Relaxed structures from a DFT study of CH2C(CH)NC(CH3)NC(CH2)CH2 adsorbed on Ni-terminated δ-Ni2Si(100) (axes b < a < c)

They can include metastable forms and reference structures, such as a clean host or a free molecule. Learned potentials proposed many of the starting structures, and made any amorphous part.

A slab (C8H10N2Ni72Si36), relaxed in rev-vdW-DF2 with the first 48 atoms held:
128
Lattice="13.1821 0 0 -5.6624 11.904 0 0 0 25" pbc="T T F"
Ni -0.02 1.707 6
Ni 10.021 3.691 6
Ni 6.881 5.675 6
Ni 3.74 7.659 6
Ni 0.599 9.643 6
Ni -2.542 11.627 6
Ni 4.464 1.849 6.646
Ni 1.323 3.833 6.646
Ni -1.818 5.817 6.646
Ni 8.223 7.801 6.646
Ni 5.083 9.785 6.646
Ni 1.942 11.769 6.646
Si 8.826 1.8 6.872
Si 5.686 3.784 6.872
Si 2.545 5.768 6.872
Si -0.596 7.752 6.872
Si -3.737 9.736 6.872
Si 6.305 11.72 6.872
Si 2.235 1.8 7.232
Si -0.905 3.784 7.232
Si 9.136 5.768 7.232
Si 5.995 7.752 7.232
Si 2.854 9.736 7.232
Si -0.286 11.72 7.232
Ni 11.055 1.849 7.459
Ni 7.914 3.833 7.459
Ni 4.773 5.817 7.459
Ni 1.632 7.801 7.459
Ni -1.508 9.785 7.459
Ni -4.649 11.769 7.459
Ni 6.571 1.707 8.104
Ni 3.43 3.691 8.104
Ni 0.289 5.675 8.104
Ni -2.851 7.659 8.104
Ni 7.19 9.643 8.104
Ni 4.049 11.627 8.104
Ni 3.47 0.277 8.508
Ni 0.33 2.261 8.508
Ni 10.371 4.245 8.508
Ni 7.23 6.229 8.508
Ni 4.09 8.213 8.508
Ni 0.949 10.197 8.508
Ni 12.169 0.135 9.154
Ni 9.028 2.119 9.154
Ni 5.887 4.103 9.154
Ni 2.747 6.087 9.154
Ni -0.394 8.071 9.154
Ni -3.535 10.055 9.154
Si 4.677 2.157 9.348
Si 1.513 4.138 9.272
Si 5.284 10.088 9.263
Si 7.807 0.189 9.372
Si -1.641 6.135 9.38
Si 8.429 8.123 9.408
Si 1.21 0.153 9.773
Si 11.224 2.138 9.783
Si 8.089 4.115 9.801
Si 4.972 6.1 9.758
Si 1.802 8.105 9.766
Si -1.332 10.058 9.785
Ni 5.568 0.099 9.927
Ni 2.434 2.094 9.917
Ni -0.725 4.071 9.923
Ni 6.187 8.034 9.935
Ni 3.046 10.038 9.907
Ni 9.303 6.061 9.957
Ni 6.901 2.21 10.532
Ni 0.538 6.219 10.515
Ni -2.554 8.172 10.545
Ni 10.023 0.244 10.572
Ni 3.835 4.189 10.587
Ni 7.556 10.148 10.586
Ni 0.019 1.774 11.042
Ni 10.073 3.784 11.025
Ni 3.786 7.707 10.997
Ni 0.633 9.725 11.02
Ni -2.474 11.675 11.038
Ni 6.854 5.695 11.105
Ni 1.337 3.808 11.489
Ni 5.133 9.779 11.459
Ni 4.443 1.833 11.589
Ni -1.774 5.775 11.645
Ni 1.988 11.718 11.622
Si 2.5 5.765 11.732
Ni 8.114 7.791 11.678
Si 6.314 11.745 11.981
Ni 11.033 1.873 12.207
Si 5.667 3.686 12.207
Ni 7.944 3.76 12.222
Ni 1.606 7.813 12.18
Ni -1.506 9.735 12.213
Si 2.89 9.684 12.224
Ni -4.606 11.774 12.188
Si 2.234 1.812 12.267
Si -0.832 3.793 12.278
Si 9.122 5.755 12.272
Si -0.638 7.637 12.35
Si 5.863 7.708 12.305
Si -3.768 9.655 12.263
Si -0.275 11.696 12.253
Si 8.802 1.644 12.364
Ni 4.673 5.737 12.364
Ni 6.557 1.656 12.892
Ni -2.876 7.614 12.898
Ni 3.354 3.666 12.993
Ni 0.536 5.663 12.979
Ni 7.186 9.769 13.013
Ni 4.167 11.403 13.013
N 5.347 8.072 14.033
N 4.114 6.167 14.165
C 5.438 10.603 14.181
C 5.954 9.297 14.498
C 3.07 5.301 14.615
C 1.692 5.802 14.659
C 4.471 7.312 14.723
H 5.966 11.38 14.762
H 1.632 6.861 14.939
C 3.436 3.988 14.993
C 7.29 9.175 14.98
H 7.692 8.18 15.18
H 4.48 3.796 15.253
H 1.042 5.172 15.286
H 2.688 3.379 15.505
H 7.757 10.011 15.503
H 3.242 8.605 15.902
C 3.968 7.788 16.051
H 3.486 6.976 16.607
H 4.798 8.196 16.644

A slab (C8H10N2Ni72Si36), relaxed in rev-vdW-DF2 with the first 48 atoms held:
128
Lattice="13.1821 0 0 -5.6624 11.904 0 0 0 25" pbc="T T F"
Ni -0.02 1.707 6
Ni 10.021 3.691 6
Ni 6.881 5.675 6
Ni 3.74 7.659 6
Ni 0.599 9.643 6
Ni -2.542 11.627 6
Ni 4.464 1.849 6.646
Ni 1.323 3.833 6.646
Ni -1.818 5.817 6.646
Ni 8.223 7.801 6.646
Ni 5.083 9.785 6.646
Ni 1.942 11.769 6.646
Si 8.826 1.8 6.872
Si 5.686 3.784 6.872
Si 2.545 5.768 6.872
Si -0.596 7.752 6.872
Si -3.737 9.736 6.872
Si 6.305 11.72 6.872
Si 2.235 1.8 7.232
Si -0.905 3.784 7.232
Si 9.136 5.768 7.232
Si 5.995 7.752 7.232
Si 2.854 9.736 7.232
Si -0.286 11.72 7.232
Ni 11.055 1.849 7.459
Ni 7.914 3.833 7.459
Ni 4.773 5.817 7.459
Ni 1.632 7.801 7.459
Ni -1.508 9.785 7.459
Ni -4.649 11.769 7.459
Ni 6.571 1.707 8.104
Ni 3.43 3.691 8.104
Ni 0.289 5.675 8.104
Ni -2.851 7.659 8.104
Ni 7.19 9.643 8.104
Ni 4.049 11.627 8.104
Ni 3.47 0.277 8.508
Ni 0.33 2.261 8.508
Ni 10.371 4.245 8.508
Ni 7.23 6.229 8.508
Ni 4.09 8.213 8.508
Ni 0.949 10.197 8.508
Ni 12.169 0.135 9.154
Ni 9.028 2.119 9.154
Ni 5.887 4.103 9.154
Ni 2.747 6.087 9.154
Ni -0.394 8.071 9.154
Ni -3.535 10.055 9.154
Si 7.795 0.174 9.253
Si 1.532 4.134 9.336
Si -1.624 6.123 9.283
Si 4.669 2.165 9.39
Si 8.403 8.122 9.362
Si 5.289 10.108 9.382
Si 1.828 8.11 9.722
Si 1.188 0.141 9.798
Si 11.247 2.129 9.78
Si 8.096 4.134 9.776
Si 4.938 6.104 9.796
Si -1.335 10.092 9.764
Ni 5.55 0.102 9.946
Ni 2.428 2.078 9.929
Ni -0.713 4.085 9.909
Ni 9.329 6.071 9.929
Ni 6.154 8.041 9.945
Ni 3.044 10.031 9.92
Ni 3.774 4.175 10.534
Ni 0.717 6.197 10.538
Ni 7.498 10.147 10.536
Ni 10.06 0.214 10.569
Ni 6.872 2.247 10.571
Ni -2.588 8.256 10.576
Ni 0.044 1.797 11.014
Ni 10.078 3.742 11.046
Ni 6.919 5.77 11.021
Ni 0.631 9.667 11.037
Ni 3.608 7.654 11.128
Ni -2.533 11.638 11.081
Ni 1.922 11.795 11.449
Ni -1.804 5.8 11.508
Ni 1.299 3.842 11.574
Ni 8.242 7.774 11.614
Ni 4.988 9.737 11.621
Ni 4.486 1.747 11.654
Si -0.604 7.724 11.708
Si 8.863 1.819 11.996
Ni 11.1 1.801 12.21
Ni 7.909 3.89 12.188
Si 2.507 5.713 12.208
Ni 4.78 5.769 12.213
Si -3.82 9.684 12.236
Si 2.751 9.688 12.216
Ni -4.751 11.765 12.215
Si 2.231 1.775 12.253
Si 5.634 3.679 12.268
Si -0.907 3.784 12.256
Si 9.186 5.787 12.276
Si 5.974 7.729 12.265
Ni -1.533 9.754 12.336
Si 6.145 11.579 12.36
Si -0.225 11.654 12.367
Ni 1.472 7.769 12.606
Ni 6.753 1.747 12.948
Ni 3.395 3.654 12.871
Ni 0.236 5.694 12.939
Ni 7.138 9.593 12.898
Ni -2.752 7.611 12.984
Ni 3.783 11.629 12.977
C 0.175 7.261 14.043
N -0.94 9.455 14.135
N 0.268 11.374 14.131
C -1.056 8.048 14.367
C 6.945 0.407 14.569
C -0.055 10.222 14.748
C 2.687 11.856 14.658
C 6.508 1.689 14.958
H 0.766 7.023 14.951
C -2.221 7.533 14.964
H 2.786 10.854 15.095
H 8.967 0.683 15.201
H 5.446 1.848 15.152
H -2.222 6.486 15.272
H 7.209 2.363 15.452
H -2.892 8.214 15.494
H 1.461 9.248 15.905
C 0.543 9.835 16.065
H -0.163 9.212 16.629
H 0.8 10.725 16.655

A slab (C8H10N2Ni72Si36), relaxed in rev-vdW-DF2 with the first 48 atoms held:
128
Lattice="13.1821 0 0 -5.6624 11.904 0 0 0 25" pbc="T T F"
Ni -0.02 1.707 6
Ni 10.021 3.691 6
Ni 6.881 5.675 6
Ni 3.74 7.659 6
Ni 0.599 9.643 6
Ni -2.542 11.627 6
Ni 4.464 1.849 6.646
Ni 1.323 3.833 6.646
Ni -1.818 5.817 6.646
Ni 8.223 7.801 6.646
Ni 5.083 9.785 6.646
Ni 1.942 11.769 6.646
Si 8.826 1.8 6.872
Si 5.686 3.784 6.872
Si 2.545 5.768 6.872
Si -0.596 7.752 6.872
Si -3.737 9.736 6.872
Si 6.305 11.72 6.872
Si 2.235 1.8 7.232
Si -0.905 3.784 7.232
Si 9.136 5.768 7.232
Si 5.995 7.752 7.232
Si 2.854 9.736 7.232
Si -0.286 11.72 7.232
Ni 11.055 1.849 7.459
Ni 7.914 3.833 7.459
Ni 4.773 5.817 7.459
Ni 1.632 7.801 7.459
Ni -1.508 9.785 7.459
Ni -4.649 11.769 7.459
Ni 6.571 1.707 8.104
Ni 3.43 3.691 8.104
Ni 0.289 5.675 8.104
Ni -2.851 7.659 8.104
Ni 7.19 9.643 8.104
Ni 4.049 11.627 8.104
Ni 3.47 0.277 8.508
Ni 0.33 2.261 8.508
Ni 10.371 4.245 8.508
Ni 7.23 6.229 8.508
Ni 4.09 8.213 8.508
Ni 0.949 10.197 8.508
Ni 12.169 0.135 9.154
Ni 9.028 2.119 9.154
Ni 5.887 4.103 9.154
Ni 2.747 6.087 9.154
Ni -0.394 8.071 9.154
Ni -3.535 10.055 9.154
Si 7.789 0.164 9.241
Si 1.537 4.136 9.328
Si -1.628 6.122 9.265
Si 4.677 2.151 9.424
Si 8.401 8.121 9.375
Si 5.287 10.112 9.43
Si 1.182 0.133 9.795
Si 11.249 2.125 9.785
Si 8.099 4.143 9.768
Si 4.948 6.107 9.787
Si 1.823 8.088 9.765
Si -1.335 10.096 9.76
Ni 2.432 2.081 9.917
Ni -0.709 4.077 9.894
Ni 9.325 6.063 9.928
Ni 6.163 8.051 9.949
Ni 3.043 10.023 9.942
Ni 5.564 0.093 10.002
Ni 6.886 2.267 10.517
Ni 3.778 4.181 10.528
Ni -2.599 8.211 10.508
Ni 10.078 0.216 10.592
Ni 0.674 6.156 10.567
Ni 7.491 10.142 10.553
Ni 0.054 1.781 11.008
Ni 10.088 3.749 11.044
Ni 6.931 5.799 11.014
Ni 0.674 9.721 11.029
Ni -2.562 11.695 11.049
Ni 3.713 7.692 11.083
Ni 2.004 11.829 11.435
Ni -1.785 5.798 11.483
Ni 1.31 3.799 11.565
Ni 8.281 7.781 11.64
Ni 4.525 1.69 11.704
Si -0.632 7.774 11.714
Ni 4.949 9.767 11.705
Si 8.895 1.883 11.985
Si 2.252 1.753 12.246
Ni 11.133 1.814 12.224
Si 5.64 3.667 12.228
Si -0.905 3.775 12.236
Ni 7.9 3.909 12.179
Si 2.534 5.644 12.162
Ni 4.797 5.769 12.2
Ni -1.524 9.817 12.152
Ni -4.741 11.748 12.232
Si 9.221 5.797 12.276
Ni 1.54 7.68 12.318
Si 5.986 7.749 12.269
Si -3.777 9.67 12.325
Si 2.72 9.698 12.347
Si 6.163 11.585 12.446
Si -0.117 11.591 12.487
Ni 6.784 1.723 12.882
Ni 3.426 3.617 12.866
Ni 7.162 9.592 12.91
Ni 0.239 5.598 12.98
Ni -2.595 7.638 12.955
Ni 3.889 11.806 13.012
C 6.601 0.147 14.025
N 0.943 7.99 14.126
N 2.175 9.907 14.086
C 2.204 11.333 14.352
C -0.052 7.067 14.582
C -1.458 7.508 14.637
C 1.272 9.116 14.719
H 6.132 0.678 14.875
C 0.387 5.786 14.987
H -1.565 8.535 15.011
C 3.337 11.857 14.996
H 1.444 5.642 15.222
H -2.076 6.798 15.206
H 8.992 0.995 15.324
H -0.322 5.136 15.503
H 4.011 11.172 15.514
H -0.133 10.21 15.913
C 0.726 9.534 16.051
H 0.396 8.66 16.625
H 1.491 10.081 16.619
